Relaxed structures from a DFT study of the coincidence interface of B20 CoSi(001) with N-terminated TiN(111)

They can include metastable forms and reference structures, such as a clean host or a free molecule. Learned potentials proposed many of the starting structures, and made any amorphous part.

A slab (Co72N60Si72Ti45), relaxed in r2SCAN with the first 54 atoms held:
249
Lattice="8.7644 0 0 -4.3822 13.1466 0 0 0 33.7802" pbc="T T F"
Ti 0.09 1.75 12.594
Ti 5.977 6.956 12.599
Ti 0.124 12.297 12.627
Ti 6.015 1.684 12.721
Ti 1.597 4.384 12.735
Ti 4.493 4.379 12.675
Ti 3.064 6.923 12.729
Ti 3.074 1.722 12.762
Ti -1.37 4.309 12.76
Ti 0.034 7.047 12.753
Ti 1.582 9.596 12.762
Ti 4.477 9.56 12.769
Ti -1.312 9.662 12.844
Ti -2.784 12.291 12.771
Ti 3.059 12.15 12.889
N 5.948 5.239 13.643
N 3.077 0.031 13.71
N 1.532 2.603 13.671
N 4.574 2.638 13.742
N 7.462 2.602 13.745
N 3.011 5.203 13.74
N 0.084 5.272 13.714
N 1.576 13.132 13.66
N 0.142 0.105 13.816
N 4.559 7.703 13.766
N -1.406 7.953 13.794
N 0.186 10.664 13.806
N 1.567 7.877 13.913
N 3.033 10.432 13.88
N -2.846 10.471 13.94
Co 2.188 0.262 15.34
Si 5.327 7.133 15.331
Co -2.133 9.058 15.349
Co 2.132 9.245 15.341
Co 6.234 0.248 15.446
Si 5.294 2.733 15.354
Si 1.304 2.799 15.379
Si 0.887 11.247 15.377
Si -0.209 4.94 15.458
Co 2.172 4.979 15.48
Co 6.237 5.01 15.469
Si 1.281 7.085 15.508
Si -3.098 11.272 15.511
Si 8.546 0.301 15.596
Co 7.627 2.656 15.736
Co 3.392 11.308 16.24
Si 4.17 0.264 16.319
Si 4.188 4.735 16.359
Co -0.956 6.961 16.402
Si -0.113 9.065 16.35
Si 4.215 9.076 16.368
Co 3.294 2.582 16.489
Co 3.347 6.999 16.553
Co -1.056 11.274 16.554
N 1.58 2.656 6.742
N 4.5 2.657 6.741
N 7.424 2.656 6.737
N 3.037 5.299 6.749
N 5.962 5.301 6.741
N 0.12 0.017 6.768
N 3.04 0.022 6.766
N 5.963 0.021 6.762
N 0.121 5.299 6.751
N -1.341 7.93 6.768
N 1.581 7.925 6.777
N 4.498 7.929 6.772
N -2.804 10.545 6.786
N 0.12 10.544 6.781
N 3.041 10.542 6.788
Ti 1.577 0.942 7.513
Ti 4.503 0.939 7.509
Ti 7.426 0.942 7.51
Ti 0.12 3.576 7.498
Ti 3.041 3.578 7.501
Ti 5.961 3.578 7.491
Ti -1.342 6.207 7.516
Ti 1.579 6.205 7.531
Ti 4.501 6.203 7.516
Ti -2.806 8.825 7.547
Ti 0.121 8.825 7.546
Ti -1.341 11.451 7.542
Ti 1.581 11.455 7.546
Ti 3.04 8.827 7.559
Ti 4.5 11.451 7.56
N -1.344 4.369 9.036
N 1.581 4.367 9.049
N 4.498 4.377 9.039
N 0.12 1.742 9.053
N 3.041 1.741 9.059
N 5.963 1.739 9.051
N 0.117 7.012 9.075
N 3.032 7.009 9.074
N 5.968 7.013 9.057
N -1.338 9.638 9.096
N 1.575 9.63 9.105
N 4.503 9.637 9.095
N 0.121 12.248 9.078
N 3.045 12.248 9.079
N -2.803 12.251 9.092
Ti 1.575 2.634 10.149
Ti 7.418 2.663 10.12
Ti 4.502 2.633 10.173
Ti 0.117 5.288 10.212
Ti 3.036 5.273 10.165
Ti 5.958 5.291 10.156
Ti -1.339 7.912 10.189
Ti 1.584 7.892 10.243
Ti 4.482 7.9 10.222
Ti 0.126 10.517 10.205
Ti -4.27 13.118 10.222
Ti -1.356 13.144 10.171
Ti 1.608 13.139 10.183
Ti -2.809 10.494 10.252
Ti 3.051 10.496 10.26
N 1.59 0.861 11.423
N 4.503 0.896 11.402
N 7.426 0.86 11.394
N 0.105 3.502 11.377
N 3.037 3.496 11.405
N 5.968 3.493 11.376
N -1.326 6.143 11.399
N 1.557 6.131 11.44
N 4.486 6.107 11.399
N 1.607 11.382 11.446
N 3.034 8.725 11.493
N -2.799 8.776 11.459
N 0.109 8.779 11.483
N -1.353 11.394 11.453
N 4.499 11.367 11.508
Co 1.02 1.585 17.298
Co 5.567 1.692 17.51
Si 6.502 3.895 17.545
Si 1.973 3.916 17.646
Co 1.155 6.017 17.636
Co -3.208 10.361 17.624
Co 1.198 10.425 17.635
Si 2.062 12.639 17.61
Si -2.397 12.689 17.634
Co 5.563 6.058 17.677
Si -2.329 8.244 17.673
Si 2.027 8.306 17.718
Si 7.762 1.691 18.288
Si 3.418 1.669 18.488
Si -0.952 6.018 18.461
Si 3.405 10.488 18.468
Co 4.281 12.599 18.526
Co -0.104 3.775 18.553
Co 4.325 3.818 18.552
Si 3.425 6.054 18.559
Co -0.083 8.192 18.576
Co 4.305 8.224 18.598
Si -0.947 10.429 18.569
Co -0.084 12.603 18.556
Co 2.072 0.375 19.791
Co 6.479 0.382 19.765
Si 1.202 2.481 19.833
Si 5.628 2.492 19.82
Co 2.084 4.721 19.819
Co 6.487 4.719 19.795
Co -2.293 9.119 19.84
Co 2.093 9.142 19.844
Si 1.224 6.87 19.884
Si 5.621 6.868 19.884
Si -3.167 11.274 19.859
Si 1.23 11.285 19.87
Si 8.604 0.327 20.648
Si 4.231 0.319 20.674
Co 3.351 2.539 20.707
Co 7.738 2.536 20.712
Si -0.148 4.677 20.675
Si 4.243 4.678 20.685
Co -1.015 6.919 20.739
Si -0.148 9.067 20.71
Si 4.228 9.086 20.707
Co -1.022 11.32 20.742
Co 3.365 11.326 20.727
Co 3.361 6.926 20.75
Co 1.173 1.628 21.997
Co 5.56 1.632 21.987
Co 1.173 6.005 22.016
Co 5.559 6.004 22.013
Co -3.208 10.403 22.011
Co 1.175 10.406 22.011
Si 2.048 12.648 22.047
Si 2.043 3.862 22.054
Si 6.433 3.864 22.051
Si -2.335 8.251 22.069
Si 2.045 8.254 22.072
Si -2.344 12.642 22.053
Si 3.417 1.677 22.859
Si 7.798 1.677 22.858
Co -0.098 3.818 22.916
Co 4.285 3.817 22.911
Si -0.964 6.055 22.875
Si 3.419 6.055 22.878
Co -0.097 8.206 22.928
Co 4.286 8.208 22.926
Si -0.966 10.446 22.878
Si 3.415 10.45 22.873
Co -0.095 12.594 22.911
Co 4.283 12.594 22.91
Co 2.106 0.359 24.195
Co 6.488 0.36 24.195
Co 2.107 4.734 24.199
Co 6.488 4.735 24.198
Co -2.275 9.123 24.205
Co 2.107 9.125 24.205
Si 1.224 2.503 24.256
Si 5.607 2.503 24.254
Si 1.226 6.885 24.266
Si 5.608 6.885 24.265
Si -3.159 11.274 24.262
Si 1.225 11.275 24.262
Si 4.24 0.302 25.069
Si 8.622 0.301 25.068
Co 3.362 2.528 25.075
Co 7.743 2.527 25.077
Si -0.141 4.68 25.072
Si 4.242 4.679 25.071
Co -1.021 6.909 25.084
Co 3.363 6.909 25.084
Si -0.141 9.065 25.078
Si 4.241 9.065 25.077
Co -1.02 11.296 25.082
Co 3.362 11.296 25.082
Co 1.223 1.617 26.364
Co 5.605 1.617 26.363
Co 1.223 5.997 26.369
Co 5.605 5.997 26.369
Co -3.16 10.384 26.368
Co 1.222 10.384 26.369
Si 2.065 3.844 26.59
Si 6.447 3.845 26.589
Si -2.318 8.229 26.593
Si 2.064 8.229 26.593
Si -2.318 12.613 26.591
Si 2.064 12.613 26.591
Si 3.451 1.587 27.201
Si 7.833 1.586 27.202
Co -0.123 3.783 27.158
Co 4.259 3.784 27.158
Si -0.931 5.966 27.207
Si 3.452 5.966 27.206
Co -0.124 8.168 27.164
Co 4.258 8.168 27.163
Si -0.931 10.352 27.207
Si 3.451 10.352 27.207
Co -0.124 12.552 27.159
Co 4.258 12.552 27.158

A slab (Co72N60Si72Ti45, net moment 6.4 μB), relaxed in r2SCAN with the first 54 atoms held:
249
Lattice="8.7644 0 0 -4.3822 13.1466 0 0 0 33.7802" pbc="T T F"
Ti 0.09 1.75 12.594
Ti 5.977 6.956 12.599
Ti 0.124 12.297 12.627
Ti 6.015 1.684 12.721
Ti 1.597 4.384 12.735
Ti 4.493 4.379 12.675
Ti 3.064 6.923 12.729
Ti 3.074 1.722 12.762
Ti -1.37 4.309 12.76
Ti 0.034 7.047 12.753
Ti 1.582 9.596 12.762
Ti 4.477 9.56 12.769
Ti -1.312 9.662 12.844
Ti -2.784 12.291 12.771
Ti 3.059 12.15 12.889
N 5.948 5.239 13.643
N 3.077 0.031 13.71
N 1.532 2.603 13.671
N 4.574 2.638 13.742
N 7.462 2.602 13.745
N 3.011 5.203 13.74
N 0.084 5.272 13.714
N 1.576 13.132 13.66
N 0.142 0.105 13.816
N 4.559 7.703 13.766
N -1.406 7.953 13.794
N 0.186 10.664 13.806
N 1.567 7.877 13.913
N 3.033 10.432 13.88
N -2.846 10.471 13.94
Co 2.188 0.262 15.34
Si 5.327 7.133 15.331
Co -2.133 9.058 15.349
Co 2.132 9.245 15.341
Co 6.234 0.248 15.446
Si 5.294 2.733 15.354
Si 1.304 2.799 15.379
Si 0.887 11.247 15.377
Si -0.209 4.94 15.458
Co 2.172 4.979 15.48
Co 6.237 5.01 15.469
Si 1.281 7.085 15.508
Si -3.098 11.272 15.511
Si 8.546 0.301 15.596
Co 7.627 2.656 15.736
Co 3.392 11.308 16.24
Si 4.17 0.264 16.319
Si 4.188 4.735 16.359
Co -0.956 6.961 16.402
Si -0.113 9.065 16.35
Si 4.215 9.076 16.368
Co 3.294 2.582 16.489
Co 3.347 6.999 16.553
Co -1.056 11.274 16.554
N 1.584 2.663 6.741
N 4.504 2.663 6.74
N 7.428 2.663 6.736
N 3.041 5.305 6.749
N 5.966 5.307 6.739
N 0.125 0.023 6.767
N 3.045 0.028 6.765
N 5.967 0.026 6.761
N 0.126 5.307 6.75
N -1.337 7.937 6.767
N 1.586 7.932 6.776
N 4.502 7.936 6.772
N 3.046 10.548 6.789
N -2.8 10.552 6.786
N 0.125 10.551 6.781
Ti 1.581 0.949 7.512
Ti 4.508 0.945 7.508
Ti 7.43 0.948 7.508
Ti 0.124 3.583 7.496
Ti 3.045 3.585 7.5
Ti 5.966 3.584 7.489
Ti -1.337 6.213 7.516
Ti 1.583 6.212 7.531
Ti 4.506 6.209 7.516
Ti -2.801 8.831 7.548
Ti 0.125 8.832 7.546
Ti -1.337 11.458 7.543
Ti 1.586 11.46 7.546
Ti 3.044 8.833 7.56
Ti 4.505 11.457 7.56
N -1.341 4.373 9.035
N 1.584 4.372 9.049
N 4.502 4.382 9.038
N 0.123 1.746 9.052
N 3.044 1.746 9.057
N 5.966 1.742 9.051
N 0.12 7.016 9.073
N 3.035 7.013 9.074
N 5.971 7.017 9.056
N -1.335 9.641 9.095
N 1.578 9.634 9.105
N 4.506 9.641 9.094
N -2.801 12.256 9.091
N 0.125 12.252 9.078
N 3.049 12.253 9.08
Ti 1.579 2.637 10.15
Ti 7.421 2.666 10.119
Ti 3.028 0.001 10.171
Ti 4.505 2.635 10.173
Ti 0.12 5.291 10.21
Ti 3.038 5.275 10.164
Ti 5.961 5.292 10.154
Ti -1.336 7.917 10.19
Ti 1.584 7.895 10.243
Ti 4.485 7.901 10.221
Ti 0.127 10.521 10.207
Ti -4.267 13.12 10.22
Ti 1.61 13.141 10.183
Ti -2.806 10.496 10.256
Ti 3.052 10.496 10.259
N 1.592 0.864 11.423
N 4.505 0.899 11.403
N 7.428 0.865 11.392
N 0.107 3.504 11.377
N 3.038 3.497 11.405
N 5.97 3.496 11.376
N -1.326 6.145 11.397
N 1.56 6.132 11.439
N 4.489 6.108 11.399
N 1.608 11.384 11.446
N 3.036 8.729 11.493
N -2.799 8.778 11.459
N 0.111 8.781 11.483
N -1.351 11.396 11.453
N 4.5 11.37 11.509
Co 1.009 1.593 17.318
Co 5.557 1.696 17.516
Si 6.504 3.892 17.54
Si 1.962 3.915 17.646
Co 1.142 6.012 17.643
Co -3.238 10.376 17.64
Co 1.181 10.422 17.645
Si 2.045 12.641 17.614
Si -2.401 12.693 17.635
Co 5.549 6.045 17.698
Si -2.331 8.247 17.673
Si 2.022 8.309 17.722
Si 7.747 1.699 18.292
Si 3.408 1.667 18.491
Si -0.96 6.025 18.47
Si 3.377 10.485 18.487
Co 4.273 12.583 18.546
Co -0.114 3.783 18.585
Co 4.32 3.821 18.564
Si 3.41 6.057 18.567
Co -0.091 8.188 18.586
Co 4.308 8.222 18.607
Si -0.951 10.438 18.576
Co -0.091 12.608 18.569
Co 2.049 0.38 19.794
Co 6.477 0.385 19.775
Si 1.192 2.482 19.848
Si 5.612 2.487 19.826
Co 2.071 4.725 19.825
Co 6.476 4.719 19.792
Co -2.308 9.129 19.836
Si 1.214 6.875 19.897
Si 5.605 6.871 19.905
Co 2.077 9.14 19.856
Si -3.181 11.279 19.887
Si 1.214 11.285 19.884
Si 4.213 0.32 20.686
Si 8.589 0.329 20.672
Co 3.339 2.541 20.716
Co 7.714 2.558 20.727
Si -0.161 4.687 20.697
Si 4.225 4.679 20.701
Si -0.16 9.07 20.722
Si 4.21 9.089 20.722
Co 3.347 11.331 20.746
Co -1.031 6.925 20.754
Co 3.349 6.928 20.764
Co -1.038 11.32 20.756
Co 1.151 1.633 22.013
Co 5.543 1.631 21.997
Co 1.151 6.007 22.033
Co 5.539 6.002 22.029
Co -3.229 10.401 22.029
Co 1.155 10.407 22.028
Si 2.026 3.861 22.069
Si 6.412 3.866 22.075
Si -2.354 8.251 22.086
Si 2.028 8.258 22.086
Si -2.361 12.645 22.067
Si 2.03 12.648 22.064
Si 3.398 1.679 22.872
Si 7.782 1.681 22.876
Co -0.112 3.824 22.94
Co 4.265 3.816 22.933
Si -0.986 6.059 22.892
Si 3.402 6.059 22.893
Co -0.117 8.204 22.949
Co 4.268 8.21 22.949
Si -0.983 10.45 22.893
Si 3.395 10.452 22.891
Co -0.113 12.596 22.931
Co 4.265 12.594 22.934
Co 2.087 0.371 24.212
Co 6.468 0.373 24.21
Co 6.466 4.747 24.217
Co 2.086 4.75 24.212
Co -2.295 9.137 24.222
Co 2.087 9.135 24.223
Si 1.196 2.505 24.282
Si 5.577 2.506 24.28
Si 1.196 6.891 24.293
Si 5.578 6.889 24.292
Si -3.187 11.278 24.289
Si 1.196 11.278 24.287
Si 4.212 0.307 25.095
Si 8.593 0.307 25.096
Co 3.33 2.533 25.104
Co 7.712 2.532 25.104
Si -0.172 4.687 25.101
Si 4.213 4.684 25.099
Co -1.052 6.914 25.114
Co 3.332 6.912 25.113
Si -0.17 9.07 25.106
Si 4.211 9.071 25.106
Co -1.05 11.3 25.11
Co 3.33 11.301 25.111
Co 1.189 1.601 26.384
Co 5.572 1.601 26.383
Co 1.19 5.981 26.39
Co 5.571 5.981 26.391
Co -3.193 10.368 26.389
Co 1.189 10.368 26.39
Si -2.321 12.604 26.649
Si 2.063 3.834 26.653
Si 6.444 3.835 26.651
Si -2.321 8.219 26.657
Si 2.061 8.22 26.653
Si 2.061 12.604 26.65
Co -0.132 3.776 27.224
Co 4.25 3.775 27.223
Co -0.133 8.159 27.229
Co 4.248 8.159 27.228
Co -0.133 12.544 27.223
Co 4.249 12.544 27.223
Si 3.429 1.604 27.267
Si 7.812 1.604 27.268
Si -0.952 5.984 27.275
Si 3.43 5.983 27.274
Si -0.953 10.37 27.273
Si 3.429 10.37 27.274
